Relaxed structures from a DFT study of W on Al's site at the antiphase boundary on (110) in NiAl (Pm-3m)

They can include metastable forms and reference structures, such as a clean host or a free molecule. Learned potentials proposed many of the starting structures, and made any amorphous part.

A guest at one site (Al71Ni72W), relaxed in r2SCAN:
144
Lattice="0 8.1003 0 -8.5917 0 0 -1.4319 -2.842 24.3886" pbc="T T T"
Ni -8.597 6.49 0.948
Ni -5.732 6.487 0.947
Al -7.164 0.414 0.952
Al -4.302 0.415 0.951
Al -1.435 0.415 0.951
Ni -8.594 2.44 0.954
Ni -5.735 2.438 0.955
Ni -2.868 2.439 0.955
Al -7.164 4.464 0.954
Al -4.302 4.462 0.952
Al -1.436 4.464 0.953
Ni -2.869 6.49 0.956
Ni -8.596 0.411 2.977
Ni -5.733 0.412 2.978
Ni -2.868 0.411 2.974
Al -7.165 2.439 2.977
Al -4.302 2.438 2.976
Al -1.435 2.438 2.976
Ni -8.597 4.466 2.98
Ni -5.732 4.466 2.98
Ni -2.869 4.46 2.976
Al -7.164 6.489 2.97
Al -4.303 6.489 2.972
Al -1.436 6.488 2.972
Al -7.165 0.413 4.999
Al -4.3 0.417 4.999
Al -1.439 0.417 4.999
Ni -8.598 2.44 5.001
Ni -5.732 2.44 5.002
Ni -2.87 2.441 4.998
Al -7.165 4.466 5
Al -4.3 4.464 5.001
Al -1.439 4.463 5
Ni -8.6 6.489 4.991
Ni -5.73 6.489 4.991
Ni -2.869 6.491 4.988
Ni -8.6 0.412 7.017
Ni -5.732 0.412 7.019
Ni -2.871 0.429 7.027
Al -7.165 2.44 7.018
Al -4.304 2.443 7.026
Al -1.434 2.443 7.027
Ni -8.597 4.475 7.02
Ni -5.736 4.475 7.02
Ni -2.869 4.473 7.026
Al -7.165 6.492 7.021
Al -4.299 6.492 7.011
Al -1.44 6.493 7.012
Ni -8.614 6.478 9.031
Ni -5.718 6.478 9.03
Ni -2.869 6.471 9.037
Al -7.165 0.392 9.053
Al -4.298 0.407 9.051
Al -1.443 0.407 9.05
Ni -8.569 2.435 9.063
Ni -5.762 2.436 9.061
Ni -2.871 2.431 9.053
Al -1.436 4.45 9.054
Al -7.165 4.464 9.052
Al -4.304 4.45 9.054
Al -4.293 2.428 11.041
Al -1.446 2.429 11.041
Al -7.165 6.493 11.013
Al -4.292 6.473 11.028
Al -1.446 6.473 11.029
Ni -8.633 0.4 11.07
Ni -5.695 0.397 11.075
Ni -2.869 0.395 11.068
W -7.163 2.38 11.146
Ni -8.572 4.443 11.081
Ni -5.76 4.442 11.083
Ni -2.87 4.456 11.061
Ni -4.277 -0.377 13.199
Ni -1.457 -0.375 13.199
Ni -7.166 -0.335 13.159
Al -2.868 1.657 13.24
Ni -7.165 3.73 13.214
Ni -4.314 3.69 13.184
Ni -1.424 3.691 13.183
Al -8.595 5.73 13.236
Al -5.734 5.731 13.236
Al -2.869 5.69 13.231
Al -8.619 1.645 13.277
Al -5.709 1.643 13.278
Al -8.595 -0.376 15.208
Al -5.733 -0.376 15.207
Al -2.868 -0.378 15.215
Ni -4.298 1.652 15.23
Ni -1.438 1.65 15.23
Al -8.602 3.678 15.224
Al -5.727 3.679 15.223
Al -2.868 3.675 15.201
Ni -7.165 5.699 15.22
Ni -4.3 5.701 15.217
Ni -1.436 5.698 15.217
Ni -7.165 1.643 15.263
Ni -7.164 -0.427 17.237
Ni -4.301 -0.412 17.24
Ni -1.435 -0.413 17.239
Ni -4.296 3.642 17.241
Ni -1.439 3.642 17.241
Al -8.597 5.668 17.246
Al -5.731 5.668 17.246
Al -2.868 5.67 17.245
Al -8.602 1.616 17.258
Al -5.727 1.617 17.259
Al -2.868 1.622 17.253
Ni -7.164 3.629 17.251
Al -8.596 -0.399 19.266
Al -5.733 -0.4 19.266
Al -2.867 -0.401 19.265
Ni -7.164 1.628 19.275
Ni -4.297 1.625 19.282
Ni -1.439 1.627 19.283
Al -8.599 3.65 19.268
Al -5.73 3.65 19.268
Al -2.868 3.652 19.267
Ni -7.164 5.676 19.269
Ni -4.301 5.676 19.271
Ni -1.436 5.678 19.27
Al -8.596 -2.419 21.292
Al -5.732 -2.42 21.292
Al -2.869 -2.421 21.292
Ni -7.164 -0.39 21.291
Ni -4.3 -0.395 21.29
Ni -1.437 -0.394 21.294
Al -8.595 1.63 21.295
Al -5.733 1.63 21.296
Al -2.869 1.629 21.298
Ni -7.164 3.661 21.292
Ni -4.3 3.656 21.293
Ni -1.436 3.657 21.294
Ni -7.164 -2.429 23.312
Ni -4.301 -2.425 23.314
Ni -1.436 -2.429 23.312
Al -8.595 -0.402 23.318
Al -5.733 -0.401 23.318
Al -2.868 -0.401 23.318
Ni -7.165 1.624 23.316
Ni -4.3 1.624 23.318
Ni -1.436 1.623 23.317
Al -8.596 3.649 23.315
Al -5.732 3.649 23.316
Al -2.87 3.649 23.317

A guest at one site (Al71Ni72W), relaxed in r2SCAN:
144
Lattice="0 8.1003 0 -8.5917 0 0 -1.4319 -2.842 24.3886" pbc="T T T"
Al -4.302 0.419 0.949
Al -1.435 0.419 0.949
Al -7.165 4.469 0.945
Al -4.301 4.47 0.947
Al -1.436 4.47 0.947
Al -7.164 0.419 0.951
Ni -8.596 2.448 0.954
Ni -5.733 2.447 0.955
Ni -2.869 2.444 0.951
Ni -8.596 6.493 0.953
Ni -5.734 6.492 0.955
Ni -2.868 6.496 0.951
Ni -8.597 0.417 2.981
Ni -5.733 0.418 2.982
Ni -2.869 0.417 2.975
Al -7.165 2.446 2.973
Al -4.3 2.443 2.969
Al -1.437 2.443 2.968
Ni -8.599 4.468 2.971
Ni -5.73 4.468 2.971
Ni -2.869 4.468 2.973
Al -7.165 6.493 2.973
Al -4.3 6.495 2.969
Al -1.437 6.495 2.969
Al -7.165 0.425 5.003
Al -4.301 0.425 5
Al -1.437 0.424 5
Ni -8.604 2.455 4.984
Ni -5.728 2.456 4.983
Ni -2.869 2.45 4.985
Al -7.165 4.474 5
Al -4.3 4.475 4.996
Al -1.439 4.476 4.996
Ni -8.602 6.492 4.983
Ni -5.728 6.493 4.984
Ni -2.871 6.499 4.987
Ni -8.591 0.44 7.045
Ni -5.74 0.439 7.045
Ni -2.871 0.435 7.021
Al -7.165 2.47 7.011
Al -4.298 2.456 7.018
Al -1.441 2.455 7.018
Ni -8.608 4.487 7.016
Ni -5.724 4.487 7.016
Ni -2.869 4.488 7.026
Al -7.165 6.494 7.011
Al -4.3 6.506 7.019
Al -1.439 6.507 7.018
W -7.165 0.41 9.086
Al -4.278 0.407 9.063
Al -1.46 0.407 9.062
Ni -8.601 2.438 9.059
Ni -5.731 2.438 9.062
Ni -2.87 2.443 9.051
Al -7.166 4.458 9.058
Al -4.296 4.458 9.057
Al -1.443 4.459 9.058
Ni -8.597 6.48 9.061
Ni -5.732 6.48 9.062
Ni -2.869 6.473 9.051
Al -4.288 2.427 11.045
Al -1.451 2.428 11.045
Al -4.293 6.478 11.046
Al -1.445 6.478 11.046
Ni -8.598 0.389 11.084
Ni -5.732 0.39 11.081
Ni -2.868 0.396 11.082
Al -7.166 2.457 11.058
Ni -8.621 4.446 11.076
Ni -5.711 4.445 11.075
Ni -2.87 4.452 11.08
Al -7.165 6.443 11.057
Ni -7.162 -0.373 13.19
Ni -4.306 -0.379 13.207
Ni -1.434 -0.38 13.207
Al -5.727 1.643 13.25
Al -2.868 1.634 13.245
Ni -7.165 3.672 13.2
Ni -4.298 3.666 13.202
Ni -1.44 3.665 13.202
Al -8.602 5.689 13.24
Al -5.726 5.687 13.239
Al -2.868 5.689 13.246
Al -8.602 1.642 13.251
Al -8.594 -0.392 15.209
Al -5.734 -0.391 15.21
Al -2.868 -0.388 15.212
Ni -7.164 1.632 15.232
Ni -4.3 1.637 15.23
Ni -1.436 1.636 15.231
Al -8.596 3.66 15.211
Al -5.733 3.66 15.211
Al -2.868 3.66 15.212
Ni -7.164 5.678 15.219
Ni -4.302 5.687 15.229
Ni -1.436 5.687 15.227
Ni -7.163 -0.414 17.234
Ni -4.299 -0.416 17.238
Ni -1.436 -0.415 17.239
Ni -7.164 3.632 17.241
Ni -4.302 3.636 17.236
Ni -1.433 3.636 17.236
Al -8.595 5.666 17.248
Al -5.735 5.666 17.248
Al -2.867 5.666 17.25
Al -8.597 1.615 17.25
Al -5.731 1.615 17.251
Al -2.869 1.617 17.251
Al -8.595 -0.404 19.264
Al -5.733 -0.403 19.264
Al -2.869 -0.404 19.265
Ni -7.165 1.625 19.275
Ni -4.3 1.621 19.275
Ni -1.435 1.621 19.275
Al -8.597 3.648 19.265
Al -5.731 3.647 19.266
Al -2.868 3.646 19.263
Ni -7.163 5.674 19.272
Ni -4.301 5.672 19.273
Ni -1.437 5.673 19.275
Al -8.595 -2.423 21.293
Al -5.734 -2.423 21.293
Al -2.868 -2.423 21.293
Ni -7.165 -0.394 21.289
Ni -4.301 -0.397 21.291
Ni -1.436 -0.396 21.29
Al -8.596 1.628 21.292
Al -5.731 1.627 21.292
Al -2.87 1.627 21.292
Ni -7.164 3.652 21.289
Ni -4.3 3.655 21.292
Ni -1.438 3.652 21.29
Ni -7.167 -2.425 23.313
Ni -4.3 -2.424 23.31
Ni -1.434 -2.423 23.312
Al -8.596 -0.399 23.316
Al -5.734 -0.4 23.316
Al -2.867 -0.399 23.316
Ni -7.163 1.626 23.307
Ni -4.3 1.627 23.315
Ni -1.437 1.626 23.307
Al -8.596 3.652 23.316
Al -5.734 3.653 23.316
Al -2.867 3.653 23.316

A guest at one site (Al71Ni72W), relaxed in r2SCAN:
144
Lattice="0 8.1003 0 -8.5917 0 0 -1.4319 -2.842 24.3886" pbc="T T T"
Al -7.165 0.415 0.948
Al -4.299 0.419 0.941
Al -1.439 0.418 0.941
Ni -2.869 2.442 0.948
Al -7.165 4.47 0.946
Al -4.299 4.467 0.941
Al -1.439 4.467 0.941
Ni -8.6 6.493 0.944
Ni -5.729 6.494 0.944
Ni -2.869 6.493 0.948
Ni -8.598 2.443 0.954
Ni -5.732 2.443 0.954
Ni -8.605 0.41 2.96
Ni -5.725 0.41 2.961
Ni -2.871 0.413 2.969
Al -7.165 2.441 2.97
Al -4.298 2.442 2.965
Al -1.441 2.441 2.966
Ni -8.605 4.47 2.959
Ni -5.726 4.471 2.958
Ni -2.87 4.468 2.968
Al -7.165 6.492 2.97
Al -4.302 6.491 2.967
Al -1.437 6.492 2.967
Al -7.166 0.405 4.983
Al -4.298 0.421 5.002
Al -1.442 0.421 5.001
Ni -8.602 2.445 4.995
Ni -5.73 2.443 4.995
Ni -2.872 2.445 4.984
Al -7.165 4.486 4.981
Al -4.298 4.47 5.001
Al -1.442 4.47 5
Ni -8.61 6.495 4.983
Ni -5.721 6.495 4.983
Ni -2.869 6.496 4.989
Ni -8.599 0.43 7.034
Ni -5.733 0.43 7.037
Ni -2.869 0.42 7.041
W -7.167 2.448 7.016
Al -4.281 2.451 7.029
Al -1.459 2.451 7.028
Ni -8.593 4.481 7.031
Ni -5.741 4.48 7.035
Ni -2.87 4.491 7.039
Al -7.165 6.501 7.024
Al -4.297 6.499 7.024
Al -1.442 6.499 7.025
Al -7.165 0.391 9.086
Al -4.3 0.405 9.075
Al -1.437 0.405 9.075
Ni -8.582 2.431 9.058
Ni -5.748 2.431 9.055
Ni -2.868 2.427 9.065
Al -7.165 4.472 9.086
Al -4.299 4.453 9.073
Al -1.439 4.453 9.071
Ni -8.61 6.48 9.061
Ni -5.721 6.48 9.061
Ni -2.87 6.48 9.059
Al -4.302 2.426 11.049
Al -7.165 6.476 11.039
Al -4.3 6.477 11.047
Al -1.438 6.477 11.047
Ni -8.602 0.388 11.097
Ni -5.726 0.388 11.095
Ni -2.87 0.397 11.085
Al -7.165 2.424 11.055
Al -1.436 2.425 11.051
Ni -8.606 4.447 11.09
Ni -5.723 4.448 11.09
Ni -2.867 4.445 11.086
Ni -7.165 -0.379 13.206
Ni -4.298 -0.379 13.211
Ni -1.439 -0.378 13.209
Al -8.598 1.641 13.244
Al -5.729 1.64 13.243
Al -2.867 1.644 13.242
Ni -7.163 3.671 13.207
Ni -4.304 3.674 13.208
Ni -1.431 3.674 13.21
Al -8.594 5.695 13.238
Al -5.733 5.695 13.239
Al -2.867 5.689 13.243
Al -8.595 -0.382 15.211
Al -5.733 -0.382 15.211
Al -2.867 -0.383 15.212
Ni -7.163 1.646 15.225
Ni -4.298 1.643 15.229
Ni -1.437 1.643 15.23
Al -8.596 3.667 15.21
Al -5.731 3.668 15.211
Al -2.868 3.668 15.21
Ni -7.163 5.693 15.229
Ni -4.303 5.694 15.225
Ni -1.433 5.693 15.225
Ni -7.161 -0.409 17.237
Ni -4.3 -0.411 17.234
Ni -1.437 -0.411 17.238
Al -8.595 1.62 17.248
Al -5.732 1.621 17.249
Ni -7.164 3.643 17.234
Ni -4.299 3.64 17.235
Ni -1.435 3.64 17.235
Al -8.596 5.673 17.249
Al -5.731 5.671 17.249
Al -2.868 5.671 17.247
Al -2.869 1.621 17.25
Al -8.595 -0.402 19.264
Al -5.733 -0.402 19.265
Al -2.868 -0.402 19.264
Ni -7.164 1.625 19.271
Ni -4.299 1.623 19.274
Ni -1.436 1.624 19.272
Al -8.596 3.649 19.262
Al -5.731 3.648 19.262
Al -2.869 3.648 19.262
Ni -7.164 5.671 19.27
Ni -4.3 5.674 19.273
Ni -1.436 5.673 19.271
Al -8.596 -2.421 21.29
Al -5.734 -2.42 21.291
Al -2.867 -2.42 21.291
Ni -7.167 -0.395 21.289
Ni -4.3 -0.394 21.286
Ni -1.434 -0.393 21.288
Al -8.596 1.629 21.291
Al -5.734 1.628 21.291
Al -2.867 1.628 21.291
Ni -7.164 3.656 21.281
Ni -4.301 3.656 21.291
Ni -1.437 3.656 21.281
Ni -7.166 -2.426 23.313
Ni -4.3 -2.423 23.307
Ni -1.435 -2.426 23.312
Al -8.597 -0.398 23.314
Al -5.734 -0.398 23.311
Al -2.868 -0.398 23.311
Ni -7.165 1.629 23.313
Ni -4.301 1.626 23.308
Ni -1.435 1.629 23.312
Al -8.597 3.652 23.308
Al -5.734 3.652 23.31
Al -2.868 3.652 23.31

A guest at one site (Al71Ni72W), relaxed in r2SCAN:
144
Lattice="0 8.1003 0 -8.5917 0 0 -1.4319 -2.842 24.3886" pbc="T T T"
Al -7.165 0.404 0.934
Al -4.298 0.418 0.947
Al -1.44 0.419 0.946
Ni -2.87 2.443 0.941
Al -7.164 4.482 0.933
Al -4.298 4.468 0.946
Al -1.441 4.468 0.946
Ni -8.607 6.493 0.941
Ni -5.722 6.493 0.941
Ni -2.869 6.494 0.947
Ni -8.597 2.444 0.957
Ni -5.734 2.442 0.955
Ni -8.596 0.419 2.983
Ni -5.731 0.419 2.984
Ni -2.868 0.403 2.98
W -7.165 2.443 2.983
Al -4.276 2.443 2.978
Al -1.462 2.443 2.977
Ni -8.597 4.466 2.981
Ni -5.734 4.466 2.983
Ni -2.869 4.479 2.98
Al -7.164 6.494 2.979
Al -4.298 6.493 2.977
Al -1.44 6.494 2.977
Al -7.164 0.408 5.03
Al -4.296 0.423 5.016
Al -1.441 0.423 5.016
Ni -8.603 2.447 5.002
Ni -5.727 2.447 5
Ni -2.868 2.448 5.014
Al -7.164 4.487 5.03
Al -4.297 4.473 5.016
Al -1.441 4.473 5.015
Ni -8.61 6.498 5.013
Ni -5.721 6.497 5.014
Ni -2.869 6.497 5.006
Al -7.165 2.453 7.033
Al -4.298 2.453 7.038
Al -1.44 2.452 7.038
Al -7.165 6.502 7.032
Al -4.301 6.502 7.035
Al -1.437 6.503 7.036
Ni -8.603 0.428 7.058
Ni -5.727 0.429 7.057
Ni -2.869 0.431 7.051
Ni -8.604 4.489 7.057
Ni -5.727 4.489 7.058
Ni -2.867 4.486 7.05
Al -7.165 0.404 9.072
Al -4.3 0.406 9.077
Al -1.438 0.406 9.076
Ni -8.599 2.431 9.054
Ni -5.731 2.431 9.053
Ni -2.869 2.43 9.061
Al -7.165 4.458 9.071
Al -4.299 4.455 9.076
Al -1.439 4.455 9.076
Ni -8.6 6.48 9.061
Ni -5.73 6.48 9.061
Ni -2.869 6.481 9.058
Al -7.165 2.429 11.04
Al -4.302 2.427 11.044
Al -1.436 2.429 11.044
Al -7.165 6.478 11.044
Al -4.3 6.48 11.044
Al -1.439 6.479 11.045
Ni -8.595 0.396 11.078
Ni -5.737 0.396 11.078
Ni -2.867 0.399 11.078
Ni -5.732 4.449 11.075
Ni -2.87 4.446 11.081
Ni -8.596 4.451 11.074
Ni -7.164 -0.377 13.199
Ni -4.3 -0.376 13.199
Ni -1.439 -0.378 13.202
Al -8.596 1.641 13.234
Al -5.733 1.642 13.235
Al -2.869 1.643 13.234
Ni -7.165 3.675 13.196
Ni -4.301 3.674 13.199
Ni -1.435 3.674 13.198
Al -8.597 5.693 13.235
Al -5.73 5.693 13.236
Al -2.87 5.691 13.236
Al -8.596 -0.386 15.205
Al -5.733 -0.386 15.206
Al -2.868 -0.386 15.206
Ni -7.164 1.64 15.218
Ni -4.3 1.639 15.22
Ni -1.436 1.64 15.218
Al -8.596 3.664 15.203
Al -5.732 3.664 15.203
Al -2.87 3.664 15.204
Ni -7.164 5.688 15.217
Ni -4.301 5.69 15.222
Ni -1.436 5.688 15.219
Ni -7.167 -0.414 17.23
Ni -4.3 -0.414 17.228
Ni -1.434 -0.413 17.229
Al -8.596 1.617 17.243
Al -5.734 1.616 17.243
Al -2.867 1.617 17.244
Ni -7.163 3.636 17.223
Ni -4.301 3.636 17.232
Ni -1.436 3.636 17.223
Al -8.596 5.667 17.243
Al -5.734 5.669 17.244
Al -2.867 5.668 17.244
Al -8.596 -0.403 19.259
Al -5.734 -0.403 19.256
Al -2.867 -0.403 19.257
Ni -7.165 1.625 19.269
Ni -4.301 1.621 19.265
Ni -1.435 1.624 19.269
Al -8.596 3.647 19.254
Al -5.733 3.647 19.256
Al -2.868 3.647 19.256
Ni -7.166 5.67 19.269
Ni -4.3 5.673 19.265
Ni -1.435 5.67 19.268
Al -8.597 -2.425 21.286
Al -5.731 -2.422 21.281
Al -2.87 -2.422 21.281
Ni -7.165 -0.396 21.288
Ni -4.301 -0.397 21.282
Ni -1.437 -0.396 21.289
Al -8.597 1.629 21.286
Al -5.732 1.627 21.282
Al -2.87 1.626 21.281
Ni -7.162 3.654 21.28
Ni -4.301 3.654 21.283
Ni -1.439 3.654 21.281
Ni -7.158 -2.43 23.296
Ni -4.302 -2.427 23.303
Ni -1.443 -2.431 23.296
Al -8.597 -0.4 23.309
Al -5.731 -0.399 23.305
Al -2.871 -0.399 23.306
Ni -7.159 1.631 23.296
Ni -4.301 1.628 23.303
Ni -1.443 1.631 23.297
Al -8.597 3.651 23.31
Al -5.733 3.65 23.306
Al -2.868 3.651 23.307

A guest at one site (Al71Ni72W), relaxed in r2SCAN:
144
Lattice="0 8.1003 0 -8.5917 0 0 -1.4319 -2.842 24.3886" pbc="T T T"
W -7.164 0.422 0.955
Al -4.277 0.421 0.953
Al -1.461 0.421 0.953
Ni -8.597 2.446 0.956
Ni -5.734 2.446 0.958
Ni -2.87 2.459 0.956
Al -7.165 4.472 0.954
Al -4.297 4.471 0.953
Al -1.44 4.471 0.953
Ni -8.596 6.498 0.956
Ni -5.731 6.498 0.959
Ni -2.868 6.484 0.956
Ni -8.597 0.418 2.982
Ni -5.73 0.416 2.98
Ni -2.868 0.418 2.995
Al -4.297 2.444 2.986
Al -1.44 2.444 2.985
Al -7.164 2.459 3.001
Ni -8.609 4.468 2.994
Ni -5.721 4.467 2.994
Ni -2.869 4.467 2.989
Al -7.165 6.48 3
Al -4.296 6.494 2.986
Al -1.44 6.494 2.986
Al -7.165 0.424 5.016
Al -4.299 0.424 5.019
Al -1.439 0.423 5.02
Ni -8.604 2.455 5.018
Ni -5.727 2.455 5.019
Ni -2.868 2.45 5.01
Al -7.165 4.475 5.013
Al -4.301 4.474 5.018
Al -1.437 4.474 5.019
Ni -8.603 6.494 5.019
Ni -5.726 6.494 5.018
Ni -2.869 6.496 5.01
Ni -8.598 0.433 7.04
Ni -5.732 0.433 7.04
Ni -2.869 0.434 7.046
Al -7.165 2.454 7.031
Al -4.299 2.451 7.036
Al -1.439 2.451 7.036
Ni -8.6 4.482 7.048
Ni -5.731 4.483 7.049
Ni -2.869 4.483 7.046
Al -7.165 6.5 7.032
Al -4.299 6.503 7.036
Al -1.438 6.503 7.036
Al -7.165 0.402 9.068
Al -4.302 0.402 9.071
Al -1.436 0.403 9.071
Ni -8.597 2.428 9.052
Ni -5.732 2.429 9.054
Ni -2.87 2.427 9.057
Al -7.165 4.453 9.075
Al -4.302 4.453 9.073
Al -1.436 4.453 9.072
Ni -8.596 6.475 9.054
Ni -5.734 6.475 9.054
Ni -2.868 6.478 9.057
Al -7.165 2.424 11.037
Al -4.302 2.425 11.04
Al -1.437 2.424 11.039
Al -7.165 6.474 11.04
Al -4.302 6.475 11.04
Al -1.436 6.477 11.04
Ni -8.594 0.393 11.074
Ni -5.734 0.393 11.076
Ni -2.87 0.394 11.077
Ni -8.599 4.442 11.081
Ni -5.732 4.443 11.082
Ni -2.868 4.444 11.074
Ni -7.166 -0.378 13.196
Ni -4.299 -0.381 13.198
Ni -1.437 -0.379 13.195
Al -8.596 1.639 13.231
Al -5.732 1.639 13.232
Al -2.869 1.639 13.232
Ni -7.165 3.669 13.195
Ni -4.3 3.67 13.199
Ni -1.437 3.668 13.197
Al -8.596 5.69 13.233
Al -5.734 5.69 13.235
Al -2.867 5.688 13.233
Al -8.596 -0.386 15.202
Al -5.735 -0.388 15.202
Al -2.866 -0.388 15.203
Ni -7.164 1.639 15.212
Ni -4.3 1.639 15.22
Ni -1.436 1.639 15.212
Al -8.596 3.663 15.203
Al -5.735 3.665 15.203
Al -2.867 3.664 15.204
Ni -7.168 5.689 15.218
Ni -4.3 5.689 15.215
Ni -1.434 5.689 15.217
Ni -7.164 -0.411 17.231
Ni -4.3 -0.414 17.225
Ni -1.435 -0.411 17.23
Al -8.597 1.618 17.237
Al -5.734 1.618 17.239
Al -2.868 1.618 17.239
Ni -7.165 3.634 17.231
Ni -4.3 3.638 17.225
Ni -1.435 3.634 17.229
Al -8.596 5.668 17.242
Al -5.734 5.668 17.239
Al -2.867 5.668 17.239
Al -8.597 -0.4 19.257
Al -5.731 -0.403 19.252
Al -2.87 -0.403 19.251
Ni -7.162 1.624 19.261
Ni -4.3 1.624 19.264
Ni -1.439 1.623 19.261
Al -8.597 3.646 19.256
Al -5.732 3.649 19.251
Al -2.87 3.649 19.252
Ni -7.165 5.674 19.27
Ni -4.3 5.673 19.264
Ni -1.437 5.674 19.27
Al -8.597 -2.421 21.284
Al -5.731 -2.42 21.281
Al -2.871 -2.421 21.282
Ni -7.159 -0.389 21.271
Ni -4.301 -0.392 21.279
Ni -1.444 -0.389 21.272
Al -8.597 1.629 21.285
Al -5.733 1.629 21.281
Al -2.868 1.63 21.281
Ni -1.443 3.65 21.271
Ni -7.158 3.651 21.272
Ni -4.302 3.654 21.278
Ni -7.167 -2.422 23.313
Ni -4.302 -2.422 23.3
Ni -1.436 -2.422 23.316
Al -8.597 -0.382 23.296
Al -5.73 -0.397 23.31
Al -2.872 -0.397 23.31
Ni -7.153 1.629 23.3
Ni -4.3 1.629 23.305
Ni -1.448 1.629 23.3
Al -8.597 3.639 23.297
Al -5.73 3.655 23.311
Al -2.872 3.655 23.309
